Relaxed surfaces of Mn35Sb2O40 (P-1)

Miller indices refer to the conventional cell with roughly a = 8.8 Å, b = 8.8 Å, c = 12.1 Å, alpha = 68.7°, beta = 79.5°, gamma = 90.0°. A slab's termination, or an adsorbate's site, needn't be the most stable one. Unless it was free, the lattice is the bulk crystal's, which may come from another functional.

A (001) slab (35 Mn, 40 O and 2 Sb atoms, net moment 5 μB), relaxed in r2SCAN+U with the first 29 atoms held:
77
Lattice="8.9293 0 0 0.0766 8.9304 0 0 0 23.2706" pbc="T T F"
O 6.615 0.087 5.924
O 2.175 4.537 5.922
O 4.403 6.809 5.883
Mn 8.705 0.047 6.103
Mn 6.604 2.188 6.111
O 4.404 2.302 6.117
O 8.829 2.342 6.103
Mn 2.201 2.448 6.101
Mn 0.076 4.573 6.111
O 8.929 6.783 6.117
Mn 4.274 4.681 6.181
Mn 2.289 6.662 6.173
Mn 6.528 6.921 6.182
Mn 4.569 8.924 6.176
O 2.112 0.131 6.26
O 6.616 4.594 6.265
O 0.124 0.147 8.282
Sb 2.139 0.094 8.27
O 4.1 0.207 8.282
O 2.103 2.11 8.282
Mn 4.372 2.346 8.275
Mn 8.834 2.347 8.268
O 6.637 2.586 8.282
O 4.639 4.486 8.286
O 8.615 4.546 8.284
Sb 6.6 4.601 8.274
O 6.733 6.562 8.286
Mn 8.875 6.81 8.275
O 2.087 7.065 8.279
O 2.115 0.118 10.301
O 6.618 4.583 10.304
Mn 4.453 0.03 10.412
Mn 4.275 4.671 10.423
Mn 2.262 6.707 10.408
Mn 6.549 6.929 10.421
Mn 8.708 0.114 10.489
Mn 6.574 2.251 10.49
O 4.357 2.365 10.459
O 8.824 2.356 10.457
Mn 2.138 2.456 10.488
Mn 8.949 4.607 10.491
O 8.855 6.825 10.458
O 6.572 0.132 10.603
O 2.14 4.59 10.603
O 4.397 6.824 10.623
Mn 2.094 0.139 12.691
Mn 6.532 0.136 12.733
O 4.282 0.175 12.687
O 8.814 0.16 12.667
O 2.092 2.349 12.668
Mn 4.33 2.379 12.659
O 6.569 2.422 12.674
Mn 8.796 2.387 12.678
Mn 2.135 4.631 12.733
O 4.38 4.596 12.679
Mn 6.571 4.63 12.693
O 8.78 4.613 12.673
Mn 4.375 6.845 12.725
O 6.624 6.821 12.679
O 2.116 6.881 12.688
Mn 8.841 6.852 12.658
O 2.048 0.187 14.888
Mn 4.264 0.202 14.863
O 6.517 0.185 14.875
Mn 8.746 0.191 14.852
Mn 2.061 2.417 14.853
O 4.302 2.419 14.877
Mn 6.525 2.433 14.852
O 8.765 2.415 14.87
O 2.085 4.644 14.876
Mn 4.319 4.647 14.863
O 6.555 4.649 14.887
Mn 8.769 4.658 14.852
Mn 2.09 6.899 14.863
O 4.339 6.88 14.89
Mn 6.574 6.882 14.862
O 8.803 6.883 14.877

A (001) slab with CO added as an adsorbate (1 C, 35 Mn, 41 O and 2 Sb atoms, net moment 5 μB), relaxed in r2SCAN+U with the first 29 atoms held:
79
Lattice="8.9293 0 0 0.0766 8.9304 0 0 0 23.2706" pbc="T T F"
O 6.615 0.087 5.924
O 2.175 4.537 5.922
O 4.403 6.809 5.883
Mn 8.705 0.047 6.103
Mn 6.604 2.188 6.111
O 4.404 2.302 6.117
O 8.829 2.342 6.103
Mn 2.201 2.448 6.101
Mn 0.076 4.573 6.111
O 8.929 6.783 6.117
Mn 4.274 4.681 6.181
Mn 2.289 6.662 6.173
Mn 6.528 6.921 6.182
Mn 4.569 8.924 6.176
O 2.112 0.131 6.26
O 6.616 4.594 6.265
O 0.124 0.147 8.282
Sb 2.139 0.094 8.27
O 4.1 0.207 8.282
O 2.103 2.11 8.282
Mn 4.372 2.346 8.275
Mn 8.834 2.347 8.268
O 6.637 2.586 8.282
O 4.639 4.486 8.286
O 8.615 4.546 8.284
Sb 6.6 4.601 8.274
O 6.733 6.562 8.286
Mn 8.875 6.81 8.275
O 2.087 7.065 8.279
O 2.116 0.119 10.3
O 6.618 4.582 10.304
Mn 4.452 0.027 10.413
Mn 4.274 4.666 10.43
Mn 2.259 6.705 10.411
Mn 6.549 6.924 10.427
Mn 8.704 0.114 10.488
Mn 6.571 2.255 10.491
O 4.356 2.372 10.462
O 8.821 2.357 10.456
Mn 2.138 2.453 10.489
Mn 8.945 4.606 10.494
O 8.854 6.825 10.458
O 6.57 0.132 10.601
O 2.14 4.588 10.611
O 4.395 6.818 10.628
Mn 2.092 0.138 12.691
Mn 6.529 0.137 12.729
O 4.279 0.176 12.679
O 8.813 0.16 12.661
O 2.09 2.349 12.667
Mn 4.328 2.383 12.668
O 6.566 2.423 12.675
Mn 8.794 2.387 12.677
Mn 2.132 4.629 12.738
O 4.38 4.594 12.711
Mn 6.565 4.629 12.714
O 8.775 4.613 12.673
Mn 4.373 6.844 12.728
O 6.622 6.819 12.679
O 2.115 6.88 12.685
Mn 8.84 6.851 12.658
Mn 8.745 0.19 14.849
Mn 2.054 2.408 14.848
Mn 6.531 2.423 14.846
O 2.039 0.187 14.886
Mn 4.261 0.196 14.858
O 6.524 0.184 14.871
O 4.298 2.387 14.886
O 8.763 2.407 14.871
O 2.063 4.643 14.875
O 6.584 4.649 14.91
Mn 4.295 4.668 14.915
Mn 8.773 4.659 14.855
Mn 2.079 6.908 14.86
O 4.337 6.905 14.888
Mn 6.581 6.889 14.857
O 8.803 6.891 14.875
C 4.739 4.305 17.201
O 5.232 3.874 18.12

A (001) slab with CO added as an adsorbate (1 C, 35 Mn, 41 O and 2 Sb atoms, net moment 5 μB), relaxed in r2SCAN+U with the first 32 atoms held:
79
Lattice="8.9293 0 0 0.0766 8.9304 0 0 0 23.2706" pbc="T T F"
O 2.049 0.188 5.883
Mn 4.264 0.203 5.91
O 6.517 0.185 5.897
Mn 8.746 0.192 5.92
Mn 2.061 2.418 5.921
O 4.301 2.42 5.895
Mn 6.524 2.434 5.92
O 8.765 2.416 5.901
O 2.084 4.645 5.898
Mn 4.319 4.647 5.911
O 6.555 4.65 5.885
Mn 8.769 4.659 5.92
Mn 2.09 6.9 5.91
O 4.339 6.88 5.885
Mn 6.574 6.883 5.912
O 8.803 6.884 5.896
Mn 6.532 0.137 8.039
Mn 2.135 4.632 8.04
Mn 2.094 0.139 8.08
O 4.282 0.176 8.085
O 8.814 0.161 8.105
O 2.091 2.35 8.107
Mn 4.33 2.38 8.113
O 6.569 2.422 8.098
Mn 8.795 2.388 8.092
O 4.38 4.597 8.095
Mn 6.571 4.631 8.078
O 8.779 4.614 8.099
Mn 4.375 6.847 8.05
O 6.624 6.822 8.096
O 2.115 6.882 8.086
Mn 8.841 6.853 8.114
O 4.395 6.825 10.149
O 6.573 0.133 10.167
O 2.14 4.587 10.169
Mn 8.709 0.118 10.285
Mn 6.574 2.251 10.286
O 4.354 2.364 10.317
O 8.828 2.359 10.316
Mn 2.139 2.452 10.291
Mn 8.949 4.607 10.282
Mn 4.275 4.668 10.346
O 8.856 6.828 10.309
Mn 6.549 6.928 10.348
Mn 4.454 0.031 10.365
Mn 2.261 6.707 10.363
O 2.115 0.127 10.476
O 6.619 4.582 10.464
O 0.121 0.15 12.489
Sb 2.136 0.093 12.509
O 4.099 0.207 12.491
O 2.105 2.106 12.523
Mn 4.37 2.347 12.508
Mn 8.844 2.353 12.509
O 6.64 2.588 12.486
O 4.636 4.482 12.478
Sb 6.6 4.602 12.495
O 8.615 4.552 12.487
O 6.73 6.563 12.478
Mn 8.871 6.814 12.491
O 2.083 7.061 12.483
O 2.083 0.074 14.514
O 6.591 4.589 14.502
Mn 4.288 4.737 14.565
Mn 2.299 6.695 14.598
Mn 6.57 6.927 14.594
Mn 4.607 8.929 14.584
Mn 8.723 0.054 14.672
Mn 6.623 2.204 14.661
O 4.425 2.261 14.663
O 8.833 2.377 14.67
Mn 2.196 2.463 14.727
Mn 0.093 4.588 14.653
O 8.891 6.77 14.653
O 6.648 0.099 14.852
O 2.199 4.579 14.854
O 4.431 6.836 14.885
C 2.8 2.299 16.97
O 3.409 2.492 17.9

A (001) slab with CO added as an adsorbate (1 C, 35 Mn, 41 O and 2 Sb atoms, net moment 5 μB), relaxed in r2SCAN+U with the first 32 atoms held:
79
Lattice="8.9293 0 0 0.0766 8.9304 0 0 0 23.2706" pbc="T T F"
O 2.049 0.188 5.883
Mn 4.264 0.203 5.91
O 6.517 0.185 5.897
Mn 8.746 0.192 5.92
Mn 2.061 2.418 5.921
O 4.301 2.42 5.895
Mn 6.524 2.434 5.92
O 8.765 2.416 5.901
O 2.084 4.645 5.898
Mn 4.319 4.647 5.911
O 6.555 4.65 5.885
Mn 8.769 4.659 5.92
Mn 2.09 6.9 5.91
O 4.339 6.88 5.885
Mn 6.574 6.883 5.912
O 8.803 6.884 5.896
Mn 6.532 0.137 8.039
Mn 2.135 4.632 8.04
Mn 2.094 0.139 8.08
O 4.282 0.176 8.085
O 8.814 0.161 8.105
O 2.091 2.35 8.107
Mn 4.33 2.38 8.113
O 6.569 2.422 8.098
Mn 8.795 2.388 8.092
O 4.38 4.597 8.095
Mn 6.571 4.631 8.078
O 8.779 4.614 8.099
Mn 4.375 6.847 8.05
O 6.624 6.822 8.096
O 2.115 6.882 8.086
Mn 8.841 6.853 8.114
O 4.396 6.826 10.149
O 6.576 0.132 10.168
O 2.139 4.591 10.169
Mn 8.71 0.115 10.29
Mn 6.575 2.252 10.281
O 4.356 2.365 10.309
O 8.822 2.354 10.317
Mn 2.136 2.455 10.286
Mn 8.95 4.607 10.286
Mn 4.274 4.672 10.348
O 8.858 6.83 10.318
Mn 6.553 6.928 10.346
Mn 4.456 0.03 10.362
Mn 2.258 6.709 10.365
O 2.107 0.119 10.476
O 6.619 4.583 10.464
O 0.127 0.145 12.523
Sb 2.14 0.097 12.509
O 4.103 0.21 12.484
O 2.101 2.114 12.488
Mn 4.37 2.348 12.49
Mn 8.829 2.337 12.51
O 6.633 2.587 12.488
O 4.638 4.487 12.478
O 8.612 4.545 12.486
Sb 6.6 4.602 12.495
O 6.736 6.566 12.477
Mn 8.873 6.813 12.507
O 2.087 7.068 12.492
O 2.156 0.156 14.514
O 6.609 4.617 14.502
Mn 4.277 4.649 14.595
Mn 2.292 6.63 14.585
Mn 6.483 6.914 14.566
Mn 4.544 8.921 14.598
Mn 8.706 0.042 14.728
Mn 6.599 2.174 14.652
O 4.421 2.323 14.653
Mn 2.199 2.438 14.67
O 8.801 2.352 14.67
Mn 0.07 4.558 14.661
O 8.967 6.755 14.659
O 6.588 0.065 14.858
O 2.175 4.51 14.851
O 4.383 6.791 14.885
C 8.822 8.48 17.006
O 8.489 7.912 17.923

A (001) slab with H2O added as an adsorbate (2 H, 35 Mn, 41 O and 2 Sb atoms, net moment 5 μB), relaxed in r2SCAN+U with the first 32 atoms held:
80
Lattice="8.9293 0 0 0.0766 8.9304 0 0 0 23.2706" pbc="T T F"
O 2.049 0.188 5.883
Mn 4.264 0.203 5.91
O 6.517 0.185 5.897
Mn 8.746 0.192 5.92
Mn 2.061 2.418 5.921
O 4.301 2.42 5.895
Mn 6.524 2.434 5.92
O 8.765 2.416 5.901
O 2.084 4.645 5.898
Mn 4.319 4.647 5.911
O 6.555 4.65 5.885
Mn 8.769 4.659 5.92
Mn 2.09 6.9 5.91
O 4.339 6.88 5.885
Mn 6.574 6.883 5.912
O 8.803 6.884 5.896
Mn 6.532 0.137 8.039
Mn 2.135 4.632 8.04
Mn 2.094 0.139 8.08
O 4.282 0.176 8.085
O 8.814 0.161 8.105
O 2.091 2.35 8.107
Mn 4.33 2.38 8.113
O 6.569 2.422 8.098
Mn 8.795 2.388 8.092
O 4.38 4.597 8.095
Mn 6.571 4.631 8.078
O 8.779 4.614 8.099
Mn 4.375 6.847 8.05
O 6.624 6.822 8.096
O 2.115 6.882 8.086
Mn 8.841 6.853 8.114
O 6.572 0.13 10.169
O 2.138 4.592 10.169
O 4.397 6.822 10.153
Mn 4.448 0.026 10.34
Mn 8.708 0.11 10.282
Mn 6.581 2.255 10.283
O 4.362 2.355 10.304
O 8.828 2.364 10.307
Mn 2.143 2.457 10.287
Mn 8.942 4.614 10.283
Mn 4.28 4.669 10.338
O 8.858 6.823 10.323
Mn 2.261 6.705 10.381
Mn 6.551 6.931 10.383
O 2.103 0.106 10.468
O 6.624 4.617 10.478
Sb 2.127 0.094 12.503
O 0.109 0.153 12.472
O 4.088 0.158 12.457
O 2.129 2.106 12.489
Mn 4.413 2.32 12.477
Mn 8.848 2.366 12.48
O 6.637 2.599 12.469
O 4.623 4.48 12.451
O 8.614 4.54 12.498
Sb 6.595 4.617 12.517
Mn 8.883 6.801 12.511
O 2.076 7.068 12.532
O 6.76 6.573 12.56
Mn 4.829 8.777 14.44
O 1.965 0.191 14.511
O 6.46 4.585 14.507
Mn 4.265 4.892 14.494
O 4.524 2.009 14.61
Mn 0.281 4.429 14.632
Mn 8.759 0.274 14.66
Mn 6.59 2.235 14.686
Mn 2.475 2.353 14.695
O 8.711 2.398 14.654
O 0.124 6.546 14.707
Mn 2.185 6.766 14.717
Mn 6.996 6.787 14.841
O 2.316 4.376 14.868
O 6.859 8.921 14.878
O 4.179 6.894 15.044
H 5.106 6.752 16.291
O 5.989 6.622 16.802
H 6.115 7.428 17.313

A (001) slab with H2O added as an adsorbate (2 H, 35 Mn, 41 O and 2 Sb atoms, net moment 5 μB), relaxed in r2SCAN+U with the first 29 atoms held:
80
Lattice="8.9293 0 0 0.0766 8.9304 0 0 0 23.2706" pbc="T T F"
O 6.615 0.087 5.924
O 2.175 4.537 5.922
O 4.403 6.809 5.883
Mn 8.705 0.047 6.103
Mn 6.604 2.188 6.111
O 4.404 2.302 6.117
O 8.829 2.342 6.103
Mn 2.201 2.448 6.101
Mn 0.076 4.573 6.111
O 8.929 6.783 6.117
Mn 4.274 4.681 6.181
Mn 2.289 6.662 6.173
Mn 6.528 6.921 6.182
Mn 4.569 8.924 6.176
O 2.112 0.131 6.26
O 6.616 4.594 6.265
O 0.124 0.147 8.282
Sb 2.139 0.094 8.27
O 4.1 0.207 8.282
O 2.103 2.11 8.282
Mn 4.372 2.346 8.275
Mn 8.834 2.347 8.268
O 6.637 2.586 8.282
O 4.639 4.486 8.286
O 8.615 4.546 8.284
Sb 6.6 4.601 8.274
O 6.733 6.562 8.286
Mn 8.875 6.81 8.275
O 2.087 7.065 8.279
O 2.121 0.115 10.301
O 6.616 4.583 10.304
Mn 4.453 0.03 10.415
Mn 4.28 4.677 10.428
Mn 2.267 6.709 10.408
Mn 6.546 6.929 10.424
Mn 8.705 0.113 10.487
Mn 6.574 2.248 10.486
O 4.358 2.355 10.461
O 8.824 2.356 10.453
Mn 2.141 2.456 10.484
Mn 8.954 4.607 10.483
O 8.856 6.826 10.458
O 6.568 0.13 10.611
O 2.145 4.591 10.598
O 4.398 6.83 10.64
Mn 8.85 6.855 12.645
Mn 2.101 0.141 12.698
Mn 6.518 0.139 12.748
O 4.287 0.171 12.733
O 8.816 0.157 12.653
O 2.095 2.351 12.661
Mn 4.332 2.38 12.654
O 6.569 2.419 12.671
Mn 8.797 2.383 12.664
Mn 2.14 4.63 12.728
O 4.384 4.595 12.67
Mn 6.574 4.626 12.686
O 8.78 4.614 12.655
O 6.618 6.821 12.682
O 2.128 6.879 12.692
Mn 4.376 6.858 12.757
Mn 8.749 0.19 14.844
Mn 2.024 2.43 14.845
Mn 6.561 2.445 14.846
Mn 8.778 4.659 14.842
Mn 6.612 6.866 14.835
O 2.025 0.205 14.871
O 6.544 0.167 14.886
O 8.752 2.405 14.858
O 4.319 2.474 14.88
O 2.039 4.62 14.865
Mn 4.323 4.613 14.866
O 6.602 4.652 14.878
O 4.321 6.741 14.949
Mn 2.075 6.898 14.859
O 8.817 6.887 14.865
Mn 4.24 0.339 14.952
H 4.43 7.514 16.463
O 4.423 8.347 17.018
H 5.324 8.462 17.336

A (001) slab with H2O added as an adsorbate (2 H, 35 Mn, 41 O and 2 Sb atoms, net moment 5 μB), relaxed in r2SCAN+U with the first 32 atoms held:
80
Lattice="8.9293 0 0 0.0766 8.9304 0 0 0 23.2706" pbc="T T F"
O 2.049 0.188 5.883
Mn 4.264 0.203 5.91
O 6.517 0.185 5.897
Mn 8.746 0.192 5.92
Mn 2.061 2.418 5.921
O 4.301 2.42 5.895
Mn 6.524 2.434 5.92
O 8.765 2.416 5.901
O 2.084 4.645 5.898
Mn 4.319 4.647 5.911
O 6.555 4.65 5.885
Mn 8.769 4.659 5.92
Mn 2.09 6.9 5.91
O 4.339 6.88 5.885
Mn 6.574 6.883 5.912
O 8.803 6.884 5.896
Mn 6.532 0.137 8.039
Mn 2.135 4.632 8.04
Mn 2.094 0.139 8.08
O 4.282 0.176 8.085
O 8.814 0.161 8.105
O 2.091 2.35 8.107
Mn 4.33 2.38 8.113
O 6.569 2.422 8.098
Mn 8.795 2.388 8.092
O 4.38 4.597 8.095
Mn 6.571 4.631 8.078
O 8.779 4.614 8.099
Mn 4.375 6.847 8.05
O 6.624 6.822 8.096
O 2.115 6.882 8.086
Mn 8.841 6.853 8.114
O 6.571 0.136 10.168
O 2.14 4.589 10.168
O 4.398 6.824 10.15
Mn 8.705 0.122 10.279
Mn 6.569 2.254 10.295
O 4.361 2.364 10.327
O 8.822 2.364 10.313
Mn 2.149 2.455 10.289
Mn 8.948 4.606 10.28
O 8.851 6.827 10.302
Mn 6.546 6.928 10.347
Mn 4.454 0.035 10.365
Mn 4.276 4.664 10.354
Mn 2.265 6.707 10.355
O 2.119 0.125 10.468
O 6.613 4.568 10.474
Sb 2.132 0.1 12.5
O 0.113 0.158 12.473
O 4.094 0.213 12.496
O 2.101 2.11 12.493
Mn 4.391 2.347 12.544
Mn 8.844 2.359 12.495
O 6.647 2.587 12.537
O 4.63 4.474 12.49
Sb 6.598 4.599 12.506
O 8.615 4.559 12.487
O 6.726 6.561 12.47
Mn 8.871 6.813 12.468
O 2.082 7.066 12.469
O 2.011 0.028 14.502
O 6.551 4.598 14.504
Mn 4.592 0.043 14.571
Mn 4.308 4.813 14.575
Mn 2.355 6.753 14.587
O 8.838 6.759 14.641
Mn 6.598 6.941 14.593
O 4.213 2.188 14.709
O 0.032 2.485 14.677
Mn 2.17 2.532 14.675
Mn 0.15 4.661 14.65
Mn 8.83 8.926 14.657
Mn 6.848 2.266 14.778
O 2.25 4.67 14.846
O 6.717 0.14 14.856
O 4.48 6.909 14.883
H 4.957 2.432 16.068
O 5.758 2.572 16.69
H 5.804 1.796 17.255

A (001) slab with H2O added as an adsorbate (2 H, 35 Mn, 41 O and 2 Sb atoms, net moment 5 μB), relaxed in r2SCAN+U with the first 32 atoms held:
80
Lattice="8.9293 0 0 0.0766 8.9304 0 0 0 23.2706" pbc="T T F"
O 2.049 0.188 5.883
Mn 4.264 0.203 5.91
O 6.517 0.185 5.897
Mn 8.746 0.192 5.92
Mn 2.061 2.418 5.921
O 4.301 2.42 5.895
Mn 6.524 2.434 5.92
O 8.765 2.416 5.901
O 2.084 4.645 5.898
Mn 4.319 4.647 5.911
O 6.555 4.65 5.885
Mn 8.769 4.659 5.92
Mn 2.09 6.9 5.91
O 4.339 6.88 5.885
Mn 6.574 6.883 5.912
O 8.803 6.884 5.896
Mn 6.532 0.137 8.039
Mn 2.135 4.632 8.04
Mn 2.094 0.139 8.08
O 4.282 0.176 8.085
O 8.814 0.161 8.105
O 2.091 2.35 8.107
Mn 4.33 2.38 8.113
O 6.569 2.422 8.098
Mn 8.795 2.388 8.092
O 4.38 4.597 8.095
Mn 6.571 4.631 8.078
O 8.779 4.614 8.099
Mn 4.375 6.847 8.05
O 6.624 6.822 8.096
O 2.115 6.882 8.086
Mn 8.841 6.853 8.114
O 6.572 0.131 10.168
O 2.14 4.592 10.17
O 4.391 6.824 10.154
Mn 8.712 0.119 10.285
Mn 6.576 2.25 10.282
O 4.357 2.359 10.311
O 8.83 2.363 10.306
Mn 2.142 2.45 10.285
Mn 8.949 4.615 10.276
Mn 4.277 4.67 10.33
O 8.857 6.831 10.316
Mn 4.447 0.028 10.365
Mn 2.259 6.706 10.396
Mn 6.545 6.932 10.356
O 2.113 0.095 10.487
O 6.618 4.598 10.463
Sb 2.134 0.084 12.527
O 0.113 0.166 12.487
O 4.093 0.181 12.494
O 2.12 2.106 12.484
Mn 4.375 2.343 12.485
Mn 8.854 2.371 12.481
O 6.643 2.594 12.47
O 4.631 4.498 12.456
Sb 6.602 4.609 12.496
O 8.616 4.562 12.477
O 6.729 6.568 12.506
Mn 8.861 6.834 12.488
O 2.061 7.056 12.561
Mn 4.23 5.005 14.441
O 2.007 0.112 14.525
O 6.555 4.511 14.492
Mn 4.609 0.037 14.573
O 4.373 2.167 14.627
Mn 0.106 4.545 14.636
Mn 8.755 0.278 14.683
Mn 6.547 2.303 14.673
O 0.027 2.448 14.657
Mn 2.294 2.533 14.656
O 8.813 6.707 14.691
Mn 6.732 6.997 14.661
O 2.235 4.653 14.846
Mn 1.995 6.801 14.806
O 6.737 0.24 14.862
O 4.692 6.941 15.038
H 3.793 6.993 16.306
O 2.9 7.048 16.813
H 2.837 6.249 17.344

A (001) slab with H2O added as an adsorbate (2 H, 35 Mn, 41 O and 2 Sb atoms, net moment 5 μB), relaxed in r2SCAN+U with the first 32 atoms held:
80
Lattice="8.9293 0 0 0.0766 8.9304 0 0 0 23.2706" pbc="T T F"
O 2.049 0.188 5.883
Mn 4.264 0.203 5.91
O 6.517 0.185 5.897
Mn 8.746 0.192 5.92
Mn 2.061 2.418 5.921
O 4.301 2.42 5.895
Mn 6.524 2.434 5.92
O 8.765 2.416 5.901
O 2.084 4.645 5.898
Mn 4.319 4.647 5.911
O 6.555 4.65 5.885
Mn 8.769 4.659 5.92
Mn 2.09 6.9 5.91
O 4.339 6.88 5.885
Mn 6.574 6.883 5.912
O 8.803 6.884 5.896
Mn 6.532 0.137 8.039
Mn 2.135 4.632 8.04
Mn 2.094 0.139 8.08
O 4.282 0.176 8.085
O 8.814 0.161 8.105
O 2.091 2.35 8.107
Mn 4.33 2.38 8.113
O 6.569 2.422 8.098
Mn 8.795 2.388 8.092
O 4.38 4.597 8.095
Mn 6.571 4.631 8.078
O 8.779 4.614 8.099
Mn 4.375 6.847 8.05
O 6.624 6.822 8.096
O 2.115 6.882 8.086
Mn 8.841 6.853 8.114
O 6.571 0.13 10.17
O 2.139 4.591 10.169
O 4.397 6.823 10.155
Mn 4.45 0.028 10.343
Mn 8.706 0.111 10.278
Mn 6.577 2.257 10.282
O 4.359 2.362 10.305
O 8.828 2.361 10.301
Mn 2.141 2.457 10.28
Mn 8.943 4.617 10.284
O 8.848 6.826 10.32
Mn 4.279 4.675 10.353
Mn 2.258 6.704 10.371
Mn 6.545 6.931 10.39
O 2.119 0.1 10.469
O 6.614 4.618 10.48
O 0.117 0.146 12.468
Sb 2.135 0.084 12.502
O 4.1 0.173 12.477
O 2.123 2.098 12.469
Mn 4.391 2.336 12.468
Mn 8.844 2.359 12.466
O 6.646 2.592 12.46
O 4.63 4.484 12.489
O 8.619 4.543 12.491
Sb 6.597 4.62 12.52
Mn 8.853 6.819 12.504
O 2.077 7.056 12.509
O 6.745 6.568 12.581
O 2.016 0.162 14.499
O 6.558 4.489 14.509
Mn 4.799 8.89 14.466
Mn 8.764 0.194 14.649
O 4.449 2.202 14.619
O 8.859 2.371 14.647
Mn 0.168 4.469 14.646
Mn 4.316 4.58 14.602
Mn 2.179 6.623 14.625
Mn 6.633 2.237 14.665
Mn 2.278 2.376 14.67
O 0.088 6.634 14.686
O 6.744 0.106 14.839
O 2.264 4.453 14.852
Mn 6.953 6.808 14.967
O 4.201 6.867 14.995
H 4.69 6.752 15.88
O 5.991 6.447 16.692
H 6.17 6.946 17.489

A (001) slab with H2O added as an adsorbate (2 H, 35 Mn, 41 O and 2 Sb atoms, net moment 5 μB), relaxed in r2SCAN+U with the first 32 atoms held:
80
Lattice="8.9293 0 0 0.0766 8.9304 0 0 0 23.2706" pbc="T T F"
O 2.049 0.188 5.883
Mn 4.264 0.203 5.91
O 6.517 0.185 5.897
Mn 8.746 0.192 5.92
Mn 2.061 2.418 5.921
O 4.301 2.42 5.895
Mn 6.524 2.434 5.92
O 8.765 2.416 5.901
O 2.084 4.645 5.898
Mn 4.319 4.647 5.911
O 6.555 4.65 5.885
Mn 8.769 4.659 5.92
Mn 2.09 6.9 5.91
O 4.339 6.88 5.885
Mn 6.574 6.883 5.912
O 8.803 6.884 5.896
Mn 6.532 0.137 8.039
Mn 2.135 4.632 8.04
Mn 2.094 0.139 8.08
O 4.282 0.176 8.085
O 8.814 0.161 8.105
O 2.091 2.35 8.107
Mn 4.33 2.38 8.113
O 6.569 2.422 8.098
Mn 8.795 2.388 8.092
O 4.38 4.597 8.095
Mn 6.571 4.631 8.078
O 8.779 4.614 8.099
Mn 4.375 6.847 8.05
O 6.624 6.822 8.096
O 2.115 6.882 8.086
Mn 8.841 6.853 8.114
O 6.571 0.131 10.169
O 2.136 4.593 10.17
O 4.394 6.822 10.153
Mn 4.446 0.026 10.329
Mn 8.705 0.108 10.282
Mn 6.581 2.258 10.282
O 4.36 2.352 10.303
O 8.828 2.366 10.308
Mn 2.142 2.461 10.288
Mn 8.939 4.616 10.284
Mn 4.281 4.669 10.331
O 8.863 6.823 10.33
Mn 2.259 6.704 10.385
Mn 6.551 6.932 10.386
O 2.097 0.105 10.463
O 6.626 4.623 10.478
O 4.083 0.149 12.44
O 4.617 4.48 12.436
Sb 2.122 0.099 12.495
O 0.106 0.159 12.468
O 2.135 2.103 12.496
Mn 4.419 2.316 12.473
Mn 8.844 2.37 12.478
O 6.631 2.607 12.463
O 8.613 4.538 12.503
Sb 6.591 4.622 12.521
Mn 8.885 6.793 12.524
O 2.071 7.075 12.548
O 6.765 6.576 12.566
Mn 4.931 8.719 14.369
O 1.938 0.198 14.515
O 6.413 4.598 14.506
Mn 4.218 4.952 14.451
O 4.576 1.924 14.598
Mn 0.376 4.386 14.618
Mn 8.744 0.307 14.655
Mn 2.56 2.285 14.731
Mn 6.58 2.285 14.705
O 8.65 2.403 14.651
O 0.165 6.478 14.73
Mn 2.164 6.884 14.767
O 2.367 4.267 14.908
Mn 7.057 6.721 14.903
O 6.897 8.831 14.896
O 4.139 6.918 15.052
H 5.073 6.754 16.277
O 5.944 6.604 16.802
H 6.08 7.403 17.321
